Relaxed crystal structures

Sr3SiO5 (P4/ncc), relaxed in r2SCAN0:
{"group": "P4/ncc", "origin": 2, "cell": {"a": 6.926, "c": 10.731}, "sites": [["Sr", "4c", 0.25, 0.25, 0.0093], ["Sr", "8f", 0.0613, 0.9387, 0.25], ["Si", "4b", 0.75, 0.25, 0], ["O", "4c", 0.25, 0.25, 0.2795], ["O", "16g", 0.0915, 0.6523, 0.4081]]}

Rb3ReO5 (P-421m), relaxed in r2SCAN0:
{"group": "P-42_1m", "cell": {"a": 6.405, "c": 8.317}, "sites": [["Rb", "2a", 0, 0, 0], ["Rb", "2b", 0, 0, 0.5], ["Rb", "2c", 0, 0.5, 0.1931], ["Re", "2c", 0, 0.5, 0.7316], ["O", "2c", 0, 0.5, 0.5206], ["O", "4e", 0.1788, 0.6788, 0.8236], ["O", "4e", 0.2998, 0.7998, 0.2494]]}

Rb3ReO5 (P212121), relaxed in r2SCAN0:
{"group": "P2_12_12_1", "cell": {"a": 6.324, "b": 11.231, "c": 11.157}, "sites": [["Rb", "4a", 0.2304, 0.0229, 0.3259], ["Rb", "4a", 0.2746, 0.2602, 0.6299], ["Rb", "4a", 0.2034, 0.3379, 0.9495], ["Re", "4a", 0.2771, 0.3805, 0.2713], ["O", "4a", 0.1661, 0.5263, 0.2636], ["O", "4a", 0.4877, 0.4411, 0.3643], ["O", "4a", 0.2195, 0.2733, 0.3842], ["O", "4a", 0.4578, 0.3386, 0.1576], ["O", "4a", 0.0494, 0.3275, 0.1853]]}

Cs3ReO5 (P212121), relaxed in r2SCAN0:
{"group": "P2_12_12_1", "cell": {"a": 6.64, "b": 11.676, "c": 11.735}, "sites": [["Cs", "4a", 0.2415, 0.0154, 0.308], ["Cs", "4a", 0.2683, 0.2776, 0.624], ["Cs", "4a", 0.1888, 0.3461, 0.9523], ["Re", "4a", 0.2659, 0.3694, 0.2755], ["O", "4a", 0.1612, 0.5103, 0.2733], ["O", "4a", 0.4659, 0.4243, 0.3671], ["O", "4a", 0.2105, 0.263, 0.3793], ["O", "4a", 0.4379, 0.3323, 0.1662], ["O", "4a", 0.0482, 0.3216, 0.1926]]}

Rb3ReO5 (P21/c), relaxed in r2SCAN:
{"group": "P2_1/n", "cell": {"a": 10.992, "b": 11.231, "c": 6.438, "beta": 88.28}, "sites": [["Rb", "4e", 0.7536, 0.2847, 0.223], ["Rb", "4e", 0.0443, 0.6106, 0.2805], ["Rb", "4e", 0.0985, 0.9493, 0.2265], ["Re", "4e", 0.1032, 0.2768, 0.2395], ["O", "4e", 0.2568, 0.268, 0.1337], ["O", "4e", 0.1586, 0.3874, 0.428], ["O", "4e", -0.0121, 0.3808, 0.1666], ["O", "4e", 0.0622, 0.1722, 0.4379], ["O", "4e", 0.0563, 0.1788, 0.0259]]}

Rb3ReO5 (P212121), relaxed in r2SCAN:
{"group": "P2_12_12_1", "cell": {"a": 11.357, "b": 10.684, "c": 6.974}, "sites": [["Rb", "4a", 0.0217, 0.2422, 0.1634], ["Rb", "4a", 0.1202, 0.0853, 0.6304], ["Rb", "4a", 0.2132, 0.4224, 0.7223], ["Re", "4a", 0.8341, 0.254, 0.7217], ["O", "4a", -0.0333, 0.3405, 0.801], ["O", "4a", 0.7053, 0.1619, 0.6448], ["O", "4a", 0.9087, 0.2033, 0.5082], ["O", "4a", 0.7462, 0.3936, 0.7234], ["O", "4a", 0.8408, 0.1602, 0.9354]]}

Rb3ReO5 (P-1), relaxed in r2SCAN0:
{"group": "P-1", "cell": {"a": 5.81, "b": 11.47, "c": 6.729, "alpha": 83.7, "beta": 119.7, "gamma": 91.36}, "sites": [["Rb", "2i", 0.5387, 0.2156, 0.9824], ["Rb", "2i", 0.126, 0.5772, 0.3126], ["Rb", "2i", 0.1409, 0.9321, 0.3172], ["Re", "2i", 0.2448, 0.2561, 0.35], ["O", "2i", 0.5579, 0.2692, 0.371], ["O", "2i", 0.327, 0.3527, 0.571], ["O", "2i", 0.9842, 0.3563, 0.152], ["O", "2i", 0.2256, 0.1358, 0.535], ["O", "2i", 0.1322, 0.1588, 0.1188]]}

Rb3ReO5 (P21), relaxed in r2SCAN0:
{"group": "P2_1", "cell": {"a": 5.819, "b": 11.466, "c": 6.731, "beta": 119.91}, "sites": [["Rb", "2a", 0.5294, 0.21, 0.9723], ["Rb", "2a", 0.8663, 0.4254, 0.7247], ["Rb", "2a", 0.8491, 0.0712, 0.6387], ["Re", "2a", 0.2378, 0.2569, 0.348], ["O", "2a", 0.5499, 0.2729, 0.3695], ["O", "2a", 0.3272, 0.3548, 0.5901], ["O", "2a", 0.9826, 0.3561, 0.1704], ["O", "2a", 0.2153, 0.1388, 0.5109], ["O", "2a", 0.1157, 0.1593, 0.0992]]}

Rb3ReO5 (P21/c), relaxed in r2SCAN0:
{"group": "P2_1/c", "cell": {"a": 6.407, "b": 11.178, "c": 12.546, "beta": 119.05}, "sites": [["Rb", "4e", 0.5228, 0.286, 0.2469], ["Rb", "4e", 0.8241, 0.3902, 0.044], ["Rb", "4e", 0.8242, 0.0521, 0.0987], ["Re", "4e", 0.1569, 0.2757, 0.8966], ["O", "4e", 0.4163, 0.1791, 0.9426], ["O", "4e", 0.3438, 0.379, 0.0115], ["O", "4e", 0.9156, 0.3859, 0.8418], ["O", "4e", 0.0007, 0.1715, -0.0627], ["O", "4e", 0.1083, 0.2666, 0.744]]}

Rb3ReO5 (P2/c), relaxed in r2SCAN0:
{"group": "P2/c", "cell": {"a": 11.545, "b": 5.804, "c": 11.671, "beta": 85.16}, "sites": [["Rb", "4g", 0.2208, 0.1953, 0.2407], ["Rb", "4g", 0.4231, 0.7654, 0.0886], ["Rb", "4g", 0.0665, 0.7308, 0.0916], ["Re", "4g", 0.2555, 0.3043, 0.9279], ["O", "4g", 0.2637, 0.6061, 0.9391], ["O", "4g", 0.354, 0.2665, 0.0402], ["O", "4g", 0.356, 0.1547, 0.8316], ["O", "4g", 0.1393, 0.1768, 0.0176], ["O", "4g", 0.1587, 0.3254, 0.81]]}

Rb3ReO5 (P21), relaxed in r2SCAN:
{"group": "P2_1", "cell": {"a": 6.34, "b": 20.766, "c": 6.369, "beta": 120.01}, "sites": [["Rb", "2a", 1.0613, 0.337, 0.146], ["Rb", "2a", 0.9951, 0.1758, 1.0174], ["Rb", "2a", 0.3782, 0.4658, 0.7608], ["Rb", "2a", 0.2909, 0.0752, 0.6279], ["Rb", "2a", 0.6954, 0.1936, 0.3839], ["Rb", "2a", 0.7386, 0.3864, 0.464], ["Re", "2a", 0.4167, 0.2665, 0.7627], ["Re", "2a", 0.072, 0.5107, 0.0898], ["O", "2a", 0.6832, 0.2766, 0.7303], ["O", "2a", 0.5957, 0.2993, 1.0711], ["O", "2a", 0.2032, 0.3307, 0.6555], ["O", "2a", 0.3522, 0.1967, 0.889], ["O", "2a", 0.2718, 0.2241, 0.4669], ["O", "2a", 0.9121, 0.4645, 0.2158], ["O", "2a", 0.2043, 0.5623, 0.949], ["O", "2a", 0.3098, 0.4527, 0.1851], ["O", "2a", 1.1194, 0.5749, 0.3001], ["O", "2a", 0.81, 0.5004, 0.792]]}

Rb3ReO5 (P-3), relaxed in r2SCAN:
{"group": "P-3", "cell": {"a": 11.115, "c": 11.6}, "sites": [["Rb", "2c", 0, 0, 0.231], ["Rb", "2d", "1/3", "2/3", 0.2384], ["Rb", "2d", "1/3", "2/3", 0.6952], ["Rb", "6g", 0.6663, 0.0143, 0.4325], ["Rb", "6g", 0.6404, -0.0383, 0.079], ["Re", "6g", 0.3438, -0.0031, 0.2405], ["O", "6g", 0.527, 0.0561, 0.2457], ["O", "6g", 0.3723, 0.118, 0.36], ["O", "6g", 0.3313, 0.8839, 0.1195], ["O", "6g", 0.2293, 0.8502, 0.3275], ["O", "6g", 0.2671, 0.0751, 0.154]]}

Rb3TaO3(O2) (P21/c), relaxed in r2SCAN0:
{"group": "P2_1/n", "cell": {"a": 10.592, "b": 10.641, "c": 6.905, "beta": 88.94}, "sites": [["Rb", "4e", 0.7126, 0.3429, 0.2706], ["Rb", "4e", 0.0593, 0.5525, 0.2439], ["Rb", "4e", 0.1424, 0.8775, 0.1562], ["Ta", "4e", 0.0413, 0.1967, 0.2657], ["O", "4e", 0.1975, 0.1381, 0.1916], ["O", "4e", 0.1026, 0.3252, 0.4824], ["O", "4e", 0.9842, 0.3129, 0.0914], ["O", "4e", 0.0049, 0.2344, 0.5461], ["O", "4e", -0.0657, 0.064, 0.2362]]}

Rb3ReO5 (P21/c), relaxed in r2SCAN0:
{"group": "P2_1/n", "cell": {"a": 10.764, "b": 10.451, "c": 6.608, "beta": 90.4}, "sites": [["Rb", "4e", 0.6927, 0.3383, 0.2791], ["Rb", "4e", 0.0667, 0.5646, 0.2569], ["Rb", "4e", 0.1491, 0.8857, 0.1662], ["Re", "4e", 0.0348, 0.2154, 0.308], ["O", "4e", 0.1792, 0.1311, 0.3357], ["O", "4e", 0.1064, 0.342, 0.4655], ["O", "4e", 1.0235, 0.3073, 0.0848], ["O", "4e", 0.9033, 0.2319, 0.4701], ["O", "4e", 0.9652, 0.0725, 0.2081]]}

Rb3ReO5 (P-1), relaxed in r2SCAN0:
{"group": "P-1", "cell": {"a": 6.445, "b": 10.908, "c": 10.98, "alpha": 82.69, "beta": 89.78, "gamma": 83.92}, "sites": [["Rb", "2i", 0.1697, 0.0856, 0.1478], ["Rb", "2i", 0.2173, 0.1495, 0.8166], ["Rb", "2i", 0.2363, 0.4334, 0.0569], ["Rb", "2i", 0.2566, 0.9036, 0.4442], ["Rb", "2i", 0.2856, 0.5877, 0.3723], ["Rb", "2i", 0.2962, 0.6987, 0.7412], ["Re", "2i", 0.216, 0.2483, 0.4215], ["Re", "2i", 0.311, 0.7669, 0.0563], ["O", "2i", 0.0234, 0.1495, 0.3761], ["O", "2i", 0.1061, 0.6919, 0.9988], ["O", "2i", 0.1094, 0.3732, 0.3126], ["O", "2i", 0.1142, 0.2378, 0.5718], ["O", "2i", 0.2039, 0.9147, 0.976], ["O", "2i", 0.2778, 0.8225, 0.2013], ["O", "2i", 0.4129, 0.1359, 0.3747], ["O", "2i", 0.4254, 0.3361, 0.4618], ["O", "2i", 0.4384, 0.6175, 0.1291], ["O", "2i", 0.4565, 0.2162, 0.0292]]}

Rb3ReO5 (P-1), relaxed in r2SCAN:
{"group": "P-1", "cell": {"a": 6.465, "b": 10.958, "c": 11.022, "alpha": 82.67, "beta": 89.71, "gamma": 83.78}, "sites": [["Rb", "2i", 0.1691, 0.0855, 0.1479], ["Rb", "2i", 0.2172, 0.1512, 0.8167], ["Rb", "2i", 0.2359, 0.4341, 0.0572], ["Rb", "2i", 0.2581, 0.9035, 0.4447], ["Rb", "2i", 0.2834, 0.5877, 0.3729], ["Rb", "2i", 0.2982, 0.6978, 0.7423], ["Re", "2i", 0.2148, 0.2483, 0.4209], ["Re", "2i", 0.3117, 0.7669, 0.0565], ["O", "2i", 0.0204, 0.1492, 0.3752], ["O", "2i", 0.1037, 0.6921, 0.9999], ["O", "2i", 0.1077, 0.3741, 0.3112], ["O", "2i", 0.1117, 0.2375, 0.5723], ["O", "2i", 0.2038, 0.916, 0.9758], ["O", "2i", 0.2806, 0.8231, 0.2024], ["O", "2i", 0.4134, 0.1354, 0.3737], ["O", "2i", 0.425, 0.3368, 0.4622], ["O", "2i", 0.4405, 0.6162, 0.1299], ["O", "2i", 0.4556, 0.217, 0.031]]}

Rb3ReO5 (P3121), relaxed in r2SCAN0:
{"group": "P3_121", "cell": {"a": 6.294, "c": 15.066}, "sites": [["Rb", "3a", 0.2876, 0, "1/3"], ["Rb", "6c", 0.0714, 0.3648, 0.9164], ["Re", "3b", 0.3773, 0, "5/6"], ["O", "3b", 0.6601, 0, "5/6"], ["O", "6c", 0.1495, 0.3079, 0.2522], ["O", "6c", 0.237, 0.7167, 0.7685]]}
